Relaxed structures from a DFT study of the reaction O-H* + Si2H6 → O-SiH2(SiH3)* + H2 (first ligand exchange) on α-cristobalite SiO2(101) with 4.9 single silanols per nm²

They can include metastable forms, forms that only their symmetry keeps from distorting, and reference structures, such as a clean host or a free molecule. Many lattices were held, and may come from another functional. Learned potentials proposed many of the starting structures, and made any amorphous part.

A slab (20 H, 64 O and 34 Si atoms), relaxed in r2SCAN+rVV10 with the first 40 atoms held:
118
Lattice="12.8567 0 0 -2.0524 12.6918 0 0 0 27.5" pbc="T T F"
H 7.08 2.814 6
H 3.353 5.987 6
H -0.375 9.16 6
H 8.755 12.333 6
H 1.73 0.184 6.474
H 10.859 3.357 6.474
H 7.132 6.53 6.474
H 3.405 9.703 6.474
O 5.86 1.102 7.332
O 2.133 4.275 7.332
O 11.262 7.448 7.332
O 7.535 10.621 7.332
Si 6.589 2.542 7.355
Si 2.862 5.715 7.355
Si -0.866 8.888 7.355
Si 8.264 12.061 7.355
Si 2.254 0.295 7.843
O 9.267 0.518 7.773
Si 11.383 3.467 7.843
O 5.539 3.691 7.773
Si 7.656 6.64 7.843
O 1.812 6.864 7.773
Si 3.929 9.813 7.843
O 10.941 10.037 7.773
O 0 2.816 7.898
O 9.129 5.989 7.898
O 5.402 9.162 7.898
O 1.675 12.335 7.898
Si 5.232 0.017 8.345
O 2.383 1.84 8.29
Si 1.505 3.19 8.345
O 11.512 5.013 8.29
Si 10.634 6.363 8.345
O 7.785 8.186 8.29
Si 6.907 9.536 8.345
O 4.058 11.358 8.29
O 7.806 2.577 8.414
O 4.078 5.75 8.414
O 0.351 8.923 8.414
O 9.481 12.096 8.414
Si 10.775 11.237 8.85
Si 9.107 1.719 8.854
O 10.408 2.676 8.864
Si 5.379 4.893 8.852
O 6.681 5.848 8.865
Si 1.651 8.066 8.853
O 2.954 9.021 8.867
O -0.773 12.187 8.868
O 5.247 0.632 9.84
O 1.532 3.826 9.827
O 10.672 7.01 9.82
O 6.927 10.18 9.823
O 10.525 10.659 10.336
O 8.929 1.147 10.353
O 5.19 4.323 10.353
O 1.459 7.49 10.353
O 0.124 2.115 11.239
O 9.222 5.319 11.205
O 5.469 8.511 11.226
Si 4.612 0.394 11.304
Si 0.872 3.552 11.269
Si 9.996 6.741 11.254
Si 6.262 9.926 11.266
O 1.754 11.677 11.29
O 3.604 1.611 11.648
O -0.169 4.739 11.611
O 8.964 7.932 11.593
O 5.249 11.13 11.62
Si 9.414 1.356 11.886
Si 5.682 4.538 11.883
Si 1.93 7.679 11.892
Si 11.041 10.822 11.86
O -0.344 10.172 11.992
O 10.886 0.74 12.127
O 7.153 3.924 12.12
O 3.409 7.081 12.127
O 9.536 2.922 12.268
O 5.797 6.103 12.265
O 2.029 9.24 12.305
O -1.663 12.377 12.277
O 5.775 0.404 12.426
Si 12.439 1.083 12.377
O 2.033 3.592 12.396
Si 8.701 4.298 12.359
O 11.154 6.752 12.385
Si 4.953 7.476 12.368
O 7.429 9.927 12.387
Si 1.169 10.606 12.352
Si -0.391 5.878 12.745
Si 8.736 9.048 12.747
O 8.36 0.585 12.832
Si 3.368 2.759 12.768
O 4.636 3.758 12.842
O 0.888 6.865 12.827
O 10.018 10.034 12.836
Si 5.06 12.248 12.786
O -0.185 1.772 13.837
O 8.922 5.014 13.81
O 5.155 8.177 13.827
O 1.278 11.284 13.811
H 0.719 1.729 14.181
O 3.013 2.106 14.217
H 9.822 4.959 14.165
O -0.748 5.172 14.17
H 6.059 8.17 14.174
O 8.385 8.312 14.157
O 4.879 11.551 14.234
H -0.368 4.303 14.342
H 8.702 7.407 14.272
H 4.889 10.588 14.275
H 3.642 1.494 14.612
H 2.155 7.977 15.299
Si 1.058 10.961 15.413
H -0.383 10.68 15.649
H 1.402 12.212 16.139
Si 2.368 9.168 16.158
H 3.807 9.524 16.166
H 1.949 8.844 17.547

A slab (20 H, 64 O and 34 Si atoms), relaxed in r2SCAN+rVV10 with the first 40 atoms held:
118
Lattice="12.8567 0 0 -2.0524 12.6918 0 0 0 27.5" pbc="T T F"
H 7.08 2.814 6
H 3.353 5.987 6
H -0.375 9.16 6
H 8.755 12.333 6
H 1.73 0.184 6.474
H 10.859 3.357 6.474
H 7.132 6.53 6.474
H 3.405 9.703 6.474
O 5.86 1.102 7.332
O 2.133 4.275 7.332
O 11.262 7.448 7.332
O 7.535 10.621 7.332
Si 6.589 2.542 7.355
Si 2.862 5.715 7.355
Si -0.866 8.888 7.355
Si 8.264 12.061 7.355
Si 2.254 0.295 7.843
O 9.267 0.518 7.773
Si 11.383 3.467 7.843
O 5.539 3.691 7.773
Si 7.656 6.64 7.843
O 1.812 6.864 7.773
Si 3.929 9.813 7.843
O 10.941 10.037 7.773
O 0 2.816 7.898
O 9.129 5.989 7.898
O 5.402 9.162 7.898
O 1.675 12.335 7.898
Si 5.232 0.017 8.345
O 2.383 1.84 8.29
Si 1.505 3.19 8.345
O 11.512 5.013 8.29
Si 10.634 6.363 8.345
O 7.785 8.186 8.29
Si 6.907 9.536 8.345
O 4.058 11.358 8.29
O 7.806 2.577 8.414
O 4.078 5.75 8.414
O 0.351 8.923 8.414
O 9.481 12.096 8.414
Si 10.776 11.237 8.85
Si 9.108 1.721 8.851
O 10.409 2.678 8.864
Si 5.378 4.891 8.852
O 6.679 5.849 8.865
Si 1.651 8.065 8.856
O 2.953 9.022 8.866
O -0.773 12.188 8.868
O 5.254 0.636 9.835
O 1.534 3.836 9.822
O 10.672 7.016 9.817
O 6.902 10.172 9.83
O 5.191 4.295 10.343
O 10.53 10.663 10.338
O 8.938 1.152 10.352
O 1.467 7.496 10.359
O 0.115 2.152 11.242
O 9.18 5.367 11.203
Si 9.982 6.773 11.248
Si 4.6 0.421 11.29
Si 0.871 3.584 11.266
O 5.439 8.561 11.3
Si 6.251 9.963 11.29
O 1.729 11.715 11.304
O 3.592 1.646 11.6
O -0.163 4.781 11.598
O 8.97 7.986 11.571
O 5.267 11.195 11.64
Si 9.427 1.396 11.878
Si 5.674 4.531 11.873
Si 1.926 7.696 11.902
Si 11.045 10.847 11.861
O -0.344 10.196 12.008
O 10.89 0.77 12.141
O 7.146 3.922 12.128
O 9.554 2.968 12.228
O 5.79 6.105 12.2
O 3.396 7.091 12.165
O 2.026 9.262 12.298
O -1.659 12.408 12.253
O 5.759 0.45 12.415
Si 12.446 1.112 12.379
O 2.031 3.625 12.396
Si 8.69 4.325 12.352
O 11.134 6.771 12.385
Si 4.947 7.468 12.398
O 7.432 9.967 12.397
Si 1.17 10.628 12.364
Si 3.356 2.765 12.748
Si -0.403 5.906 12.741
Si 8.739 9.083 12.743
O 8.363 0.655 12.837
O 4.625 3.765 12.84
O 0.867 6.905 12.839
O 10.018 10.073 12.846
Si 5.057 12.326 12.784
O -0.165 1.786 13.843
O 8.917 5.025 13.809
O 1.301 11.337 13.828
O 5.177 8.052 13.898
O 8.394 8.323 14.141
H 0.749 1.755 14.165
O 3.007 2.038 14.165
H 9.822 4.973 14.154
O -0.763 5.184 14.158
H 8.719 7.42 14.249
H 6.099 8.14 14.183
O 4.851 11.663 14.224
H 3.443 1.198 14.348
H -0.374 4.319 14.33
H 1.396 10.745 14.582
H 2.675 9.094 15.041
H 6.517 10.123 15.421
Si 5.259 10.887 15.608
Si 3.48 9.488 16.227
H 5.496 11.907 16.661
H 3.941 8.265 16.925
H 2.56 10.224 17.139

A slab (20 H, 64 O and 34 Si atoms), relaxed in r2SCAN+rVV10 with the first 40 atoms held:
118
Lattice="12.8567 0 0 -2.0524 12.6918 0 0 0 27.5" pbc="T T F"
H 7.08 2.814 6
H 3.353 5.987 6
H -0.375 9.16 6
H 8.755 12.333 6
H 1.73 0.184 6.474
H 10.859 3.357 6.474
H 7.132 6.53 6.474
H 3.405 9.703 6.474
O 5.86 1.102 7.332
O 2.133 4.275 7.332
O 11.262 7.448 7.332
O 7.535 10.621 7.332
Si 6.589 2.542 7.355
Si 2.862 5.715 7.355
Si -0.866 8.888 7.355
Si 8.264 12.061 7.355
Si 2.254 0.294 7.843
O 9.266 0.518 7.774
Si 11.383 3.467 7.843
O 5.539 3.691 7.774
Si 7.656 6.64 7.843
O 1.812 6.864 7.774
Si 3.929 9.813 7.843
O 10.942 10.037 7.774
O 0 2.816 7.898
O 9.129 5.989 7.898
O 5.402 9.162 7.898
O 1.675 12.335 7.898
Si 5.232 0.017 8.345
O 2.383 1.84 8.29
Si 1.505 3.19 8.345
O 11.512 5.013 8.29
Si 10.634 6.363 8.345
O 7.785 8.186 8.29
Si 6.907 9.536 8.345
O 4.058 11.358 8.29
O 7.806 2.577 8.414
O 4.078 5.75 8.414
O 0.351 8.923 8.414
O 9.48 12.096 8.414
Si 9.109 1.722 8.848
Si 10.777 11.238 8.85
O 10.41 2.677 8.865
Si 5.378 4.891 8.854
O 6.679 5.849 8.866
Si 1.649 8.066 8.854
O 2.955 9.019 8.869
O -0.772 12.189 8.869
O 5.265 0.628 9.84
O 1.541 3.837 9.822
O 10.665 7.017 9.818
O 6.91 10.161 9.836
O 8.935 1.149 10.346
O 5.194 4.297 10.347
O 10.54 10.663 10.34
O 1.436 7.502 10.354
O 0.147 2.124 11.23
O 9.191 5.35 11.203
Si 4.618 0.388 11.296
Si 0.887 3.564 11.266
Si 9.987 6.759 11.253
O 5.473 8.527 11.312
Si 6.267 9.937 11.299
O 1.762 11.672 11.291
O 3.602 1.603 11.617
O -0.161 4.744 11.607
O 8.969 7.96 11.603
O 5.272 11.161 11.647
Si 9.443 1.389 11.864
Si 5.68 4.515 11.879
Si 1.925 7.667 11.89
Si 11.065 10.835 11.86
O -0.322 10.187 12.002
O 10.908 0.763 12.111
O 7.155 3.906 12.123
O 3.397 7.044 12.081
O 9.564 2.955 12.233
O 5.791 6.082 12.237
O 2.036 9.223 12.328
O -1.644 12.392 12.269
O 5.774 0.41 12.427
Si 12.461 1.097 12.37
O 2.05 3.603 12.391
Si 8.697 4.312 12.353
O 11.148 6.751 12.381
Si 4.929 7.441 12.395
O 7.449 9.96 12.407
Si 1.196 10.6 12.364
Si -0.397 5.877 12.744
O 8.389 0.631 12.824
Si 3.367 2.735 12.754
O 4.64 3.728 12.841
O 0.881 6.865 12.835
Si 8.756 9.074 12.762
O 10.043 10.052 12.84
Si 5.082 12.3 12.784
O -0.166 1.785 13.832
O 8.922 5.008 13.812
O 1.332 11.326 13.82
O 5.036 8.031 13.898
H 0.746 1.76 14.159
O 3.007 2.02 14.174
H 9.829 4.966 14.151
O -0.765 5.165 14.163
O 8.433 8.356 14.184
O 4.94 11.647 14.246
H -0.391 4.292 14.332
H 8.712 7.438 14.292
H 5.914 8.214 14.254
H 3.426 1.17 14.353
H 1.545 10.767 14.571
H 8.77 11.903 14.557
H 9.827 1.239 15.434
Si 5.808 11.405 15.628
Si 7.897 12.464 15.616
H 5.995 9.945 15.82
H 4.982 11.902 16.758
H 8.527 12.2 16.937

A slab (20 H, 64 O and 34 Si atoms), relaxed in r2SCAN+rVV10 with the first 40 atoms held:
118
Lattice="12.8567 0 0 -2.0524 12.6918 0 0 0 27.5" pbc="T T F"
H 7.08 2.814 6
H 3.353 5.987 6
H -0.375 9.16 6
H 8.755 12.333 6
H 1.73 0.184 6.474
H 10.859 3.357 6.474
H 7.132 6.53 6.474
H 3.405 9.703 6.474
O 5.86 1.102 7.332
O 2.133 4.275 7.332
O 11.262 7.448 7.332
O 7.535 10.621 7.332
Si 6.589 2.542 7.355
Si 2.862 5.715 7.355
Si -0.866 8.888 7.355
Si 8.264 12.061 7.355
Si 2.254 0.294 7.843
O 9.266 0.518 7.774
Si 11.383 3.467 7.843
O 5.539 3.691 7.774
Si 7.656 6.64 7.843
O 1.812 6.864 7.774
Si 3.929 9.813 7.843
O 10.942 10.037 7.774
O 0 2.816 7.898
O 9.129 5.989 7.898
O 5.402 9.162 7.898
O 1.675 12.335 7.898
Si 5.232 0.017 8.345
O 2.383 1.84 8.29
Si 1.505 3.19 8.345
O 11.512 5.013 8.29
Si 10.634 6.363 8.345
O 7.785 8.186 8.29
Si 6.907 9.536 8.345
O 4.058 11.358 8.29
O 7.806 2.577 8.414
O 4.078 5.75 8.414
O 0.351 8.923 8.414
O 9.48 12.096 8.414
Si 9.107 1.719 8.855
O 10.409 2.676 8.865
Si 5.38 4.895 8.852
O 6.682 5.85 8.865
Si 1.651 8.065 8.853
O 2.953 9.022 8.867
Si 10.776 11.238 8.851
O -0.773 12.189 8.868
O 5.234 0.627 9.844
O 1.53 3.829 9.825
O 10.669 7.013 9.819
O 6.937 10.186 9.819
O 1.461 7.476 10.347
O 10.535 10.66 10.339
O 8.924 1.151 10.356
O 5.198 4.331 10.356
O 0.104 2.14 11.243
O 9.221 5.333 11.217
O 5.453 8.534 11.211
Si 4.596 0.42 11.313
Si 0.863 3.571 11.266
Si 9.995 6.756 11.256
Si 6.257 9.941 11.255
O 1.714 11.72 11.333
O 3.614 1.66 11.649
O -0.17 4.769 11.599
O 8.964 7.951 11.59
O 5.25 11.154 11.592
Si 9.408 1.363 11.89
Si 5.686 4.565 11.885
Si 1.933 7.685 11.882
Si 11.04 10.838 11.866
O -0.351 10.188 12.027
O 10.879 0.748 12.131
O 7.152 3.944 12.138
O 3.412 7.09 12.13
O 9.528 2.929 12.269
O 5.81 6.134 12.251
O 2.036 9.253 12.257
O -1.667 12.397 12.265
O 5.771 0.421 12.426
Si 12.431 1.099 12.378
O 2.02 3.613 12.395
Si 8.702 4.31 12.37
O 11.154 6.776 12.386
Si 4.953 7.498 12.36
O 7.414 9.938 12.386
Si 1.167 10.609 12.376
Si -0.39 5.899 12.741
Si 8.728 9.066 12.744
O 8.355 0.588 12.839
Si 3.366 2.802 12.774
O 4.63 3.808 12.847
O 0.889 6.888 12.83
O 10.003 10.06 12.837
Si 5.052 12.257 12.767
O -0.192 1.78 13.842
O 8.934 5.018 13.823
O 5.172 8.206 13.815
O 1.304 11.202 13.869
H 0.703 1.711 14.202
O 3.027 2.159 14.228
H 9.84 4.971 14.164
O -0.749 5.184 14.161
H 6.077 8.172 14.16
O 8.373 8.331 14.154
H 4.948 10.555 14.215
O 4.843 11.515 14.197
H -0.358 4.319 14.334
H 8.708 7.434 14.28
H 3.745 1.721 14.702
H 2.771 9.602 15.239
H 5.223 0.912 15.422
Si 1.817 10.733 15.366
H 0.639 10.259 16.137
Si 2.804 12.572 16.435
H 4.025 12.206 17.189
H 3.891 0.521 17.367
